Relaxed crystal structures

TlBiSe2 (P63/mmc), relaxed in r2SCAN+rVV10:
{"group": "P6_3/mmc", "cell": {"a": 4.223, "c": 15.271}, "sites": [["Bi", "2a", 0, 0, 0], ["Tl", "2d", "1/3", "2/3", 0.75], ["Se", "4f", "1/3", "2/3", 0.1089]]}

TlBiSe2 (P-3m1), relaxed in r2SCAN+rVV10:
{"group": "P-3m1", "cell": {"a": 4.166, "c": 7.938}, "sites": [["Bi", "1a", 0, 0, 0], ["Tl", "1b", 0, 0, 0.5], ["Se", "2d", "1/3", "2/3", 0.2157]]}

TlSbSe2 (R-3m), relaxed in r2SCAN+rVV10:
{"group": "R-3m", "cell": {"a": 4.161, "c": 22.553}, "sites": [["Tl", "3a", 0, 0, 0], ["Sb", "3b", 0, 0, 0.5], ["Se", "6c", 0, 0, 0.238]]}

TlAuSe2 (I-42d), relaxed in r2SCAN+rVV10:
{"group": "I-42d", "cell": {"a": 6.071, "c": 12.334}, "sites": [["Au", "4a", 0, 0, 0], ["Tl", "4b", 0, 0, 0.5], ["Se", "8d", 0.231, 0.25, 0.125]]}

TlBiSe2 (R-3m), relaxed in r2SCAN+rVV10:
{"group": "R-3m", "cell": {"a": 4.204, "c": 46.533}, "sites": [["Bi", "3a", 0, 0, 0], ["Bi", "3b", 0, 0, 0.5], ["Tl", "6c", 0, 0, 0.0845], ["Se", "6c", 0, 0, 0.3698], ["Se", "6c", 0, 0, 0.2026]]}
